Relaxed surfaces of LiNaSb2Se4 (Imma)

Miller indices refer to the conventional cell with roughly a = 8.2 Å, b = 8.2 Å, c = 11.5 Å. A slab's termination, or an adsorbate's site, needn't be the most stable one. Unless it was free, the lattice is the bulk crystal's, which may come from another functional.

A (110) slab (4 Li, 4 Na, 8 Sb and 16 Se atoms), relaxed in r2SCAN+rVV10 with the first 16 atoms held:
32
Lattice="8.1737 0 0 0.003 8.1737 0 0 0 23.5502" pbc="T T F"
Li 0 0 10.33
Na 4.087 0 10.33
Se 2.014 2.055 10.317
Se 6.164 2.053 10.3
Sb 0.001 4.087 10.33
Sb 4.088 4.087 10.33
Se 6.163 6.118 10.343
Se 2.013 6.121 10.36
Sb 2.027 2.026 13.22
Na 6.114 2.026 13.22
Se 4.059 4.1 13.234
Se 8.167 4.102 13.191
Sb 2.028 6.113 13.22
Li 6.115 6.113 13.22
Se 4.063 8.124 13.25
Se 8.171 8.126 13.207
Na 2.073 6.19 7.396
Se 4.201 0.015 7.468
Sb 6.21 2.153 7.593
Se 0.097 3.971 7.55
Se 4.079 4.002 7.604
Sb 6.146 6.467 7.642
Se 8.124 0.04 7.745
Li 2.092 2.32 7.76
Li 3.794 4.022 15.79
Se 6.076 6.163 15.805
Se 2.111 2.036 15.946
Sb 7.822 8.143 15.909
Se 2.144 6.017 16
Sb 3.963 8.077 15.957
Se 6.098 1.912 16.082
Na 8.098 4.042 16.155

A (001) slab (4 Li, 4 Na, 8 Sb and 16 Se atoms), relaxed in r2SCAN+rVV10 with the first 16 atoms held:
32
Lattice="8.1403 0 0 0 8.21 0 0 0 23.5343" pbc="T T F"
Se 0 0.042 10.313
Se 4.07 0.042 10.346
Sb 2.035 2.052 10.329
Sb 6.105 2.052 10.329
Se 0 4.063 10.313
Se 4.07 4.063 10.346
Na 2.035 6.157 10.329
Na 6.105 6.157 10.329
Sb 0 0 13.219
Li 4.07 0 13.219
Se 2.054 2.052 13.189
Se 6.086 2.052 13.189
Sb 0 4.105 13.219
Li 4.07 4.105 13.219
Se 2.054 6.157 13.249
Se 6.086 6.157 13.249
Se 2.128 6.157 7.497
Se 6.012 6.157 7.497
Se 1.967 2.052 7.584
Se 6.174 2.052 7.584
Sb 4.07 4.249 7.619
Sb 4.07 8.066 7.619
Li 0 0.303 7.716
Li 0 3.802 7.716
Se 4.07 4.202 15.817
Se 4.07 8.113 15.817
Sb 2.128 6.157 15.921
Sb 6.012 6.157 15.921
Se 0 4.121 15.956
Se 0 8.194 15.956
Na 2.067 2.052 16.092
Na 6.073 2.052 16.092

A (112) slab (6 Li, 6 Na, 12 Sb and 24 Se atoms), relaxed in r2SCAN+rVV10 with the first 24 atoms held:
48
Lattice="8.1737 0 0 0.0697 11.5613 0 0 0 27.1435" pbc="T T F"
Se 8.176 2.828 11.497
Se 4.111 2.871 11.495
Sb 4.119 5.731 11.527
Sb 8.206 5.731 11.527
Na 4.154 11.512 11.527
Li 8.24 11.512 11.527
Se 0.061 8.635 11.558
Se 4.127 8.592 11.56
Na 2.057 2.829 13.571
Sb 6.144 2.829 13.571
Se 2.107 5.749 13.561
Se 6.131 5.732 13.559
Sb 2.092 8.609 13.571
Li 6.179 8.609 13.571
Se 2.077 11.47 13.58
Se 6.227 11.486 13.583
Se 4.112 2.83 15.645
Se 8.177 2.787 15.647
Li 4.117 5.707 15.614
Na 8.204 5.707 15.614
Se 0.057 8.627 15.582
Se 4.123 8.584 15.584
Sb 4.152 11.487 15.614
Sb 8.239 11.487 15.614
Se 4.122 8.528 7.518
Sb 4.038 0.162 7.681
Se 3.868 2.857 7.728
Li 4.073 5.995 7.936
Se 6.04 0.045 9.309
Sb 2.409 8.646 9.413
Na 6.295 8.676 9.396
Se 2.159 11.448 9.365
Sb 5.911 2.894 9.486
Se 6.117 5.71 9.506
Se 2.084 5.64 9.561
Li 2.124 2.955 9.672
Li 2.125 2.735 17.453
Se 2.215 5.768 17.64
Se 2.143 11.546 17.559
Se 6.124 11.491 17.608
Sb 5.859 2.762 17.682
Se 5.971 5.621 17.703
Na 6.277 8.544 17.709
Sb 2.377 8.597 17.651
Se 3.845 2.828 19.42
Sb 4.063 5.644 19.434
Se 4.121 8.56 19.599
Na 4.09 11.467 19.684

A (100) slab (6 Li, 6 Na, 12 Sb and 24 Se atoms), relaxed in r2SCAN+rVV10 with the first 24 atoms held:
48
Lattice="8.21 0 0 0 11.5573 0 0 0 27.0305" pbc="T T F"
Sb 0 0 11.48
Sb 4.105 0 11.48
Se 0.042 2.906 11.48
Se 4.063 2.906 11.48
Li 0 5.779 11.48
Li 4.105 5.779 11.48
Se 4.147 8.652 11.48
Se 8.168 8.652 11.48
Se 2.052 0.03 13.534
Sb 2.052 2.889 13.515
Na 6.157 2.889 13.515
Se 2.052 5.749 13.496
Se 6.157 5.809 13.496
Na 2.052 8.668 13.515
Sb 6.157 8.668 13.515
Se 6.157 11.527 13.534
Li 0 0 15.55
Li 4.105 0 15.55
Se 0.042 2.873 15.55
Se 4.063 2.873 15.55
Sb 0 5.779 15.55
Sb 4.105 5.779 15.55
Se 4.147 8.684 15.55
Se 8.168 8.684 15.55
Se 8.191 2.852 7.511
Se 0.019 8.706 7.511
Sb 0 5.779 7.712
Li 0 0 7.849
Sb 1.778 2.865 9.412
Na 6.026 2.927 9.37
Na 2.184 8.63 9.37
Sb 6.431 8.692 9.412
Se 1.994 0.009 9.492
Se 1.888 5.715 9.475
Se 6.322 5.842 9.475
Se 6.216 11.548 9.492
Se 1.994 5.77 17.538
Se 6.216 5.788 17.538
Se 1.888 0.063 17.556
Sb 1.778 2.914 17.619
Sb 6.431 8.643 17.619
Se 6.322 11.494 17.556
Na 6.026 2.851 17.661
Na 2.184 8.706 17.661
Li 0 5.779 19.182
Sb 0 0 19.318
Se 8.191 2.927 19.52
Se 0.019 8.63 19.52
